Relaxed structures: Ca2NCl

Films of Ca2NCl with (11-20) faces were cut to different thicknesses. Each has the bulk's composition, and bare surfaces. Indices refer to the conventional cell of the ordered crystal (P-3m1). The in-plane lattice was held at the bulk's, and all atoms relaxed.

The (11-20) surface of Ca2NCl (P-3m1), 3.6 Å film, relaxed in PBE (VASP):
8
Lattice="6.8967 0 0 0 6.2741 0 0 0 14.8085" pbc="T T F"
Cl 0 3.137 5.948
Ca 2.182 1.632 6.525
Ca 4.715 4.642 6.525
N 3.448 0 7.297
N 3.448 3.137 7.511
Ca 4.715 1.505 8.283
Ca 2.182 4.769 8.283
Cl 0 0 8.861

The (11-20) surface of Ca2NCl (P-3m1), 5.4 Å film, relaxed in PBE (VASP):
12
Lattice="6.8967 0 0 0 6.2741 0 0 0 16.6169" pbc="T T F"
Cl 0 3.137 6.397
Ca 2.206 1.378 6.571
Ca 4.69 4.896 6.571
N 3.448 3.137 6.766
Cl 0 0 8.308
N 3.448 0 8.308
Ca 4.808 2.002 8.308
Ca 2.089 4.272 8.308
N 3.448 3.137 9.851
Ca 2.206 1.378 10.046
Ca 4.69 4.896 10.046
Cl 0 3.137 10.22

The (11-20) surface of Ca2NCl (P-3m1), 7.2 Å film, relaxed in PBE (VASP):
16
Lattice="6.8967 0 0 0 6.2741 0 0 0 18.4254" pbc="T T F"
Cl 0 3.137 6.375
Ca 2.221 1.377 6.55
Ca 4.676 4.897 6.55
N 3.448 3.137 6.988
N 3.448 0 7.998
Cl 0 0 8.157
Ca 4.775 1.952 8.336
Ca 2.121 4.322 8.336
Ca 2.121 1.185 10.09
Ca 4.775 5.089 10.09
Cl 0 3.137 10.269
N 3.448 3.137 10.427
N 3.448 0 11.437
Ca 4.676 1.76 11.876
Ca 2.221 4.514 11.876
Cl 0 0 12.05
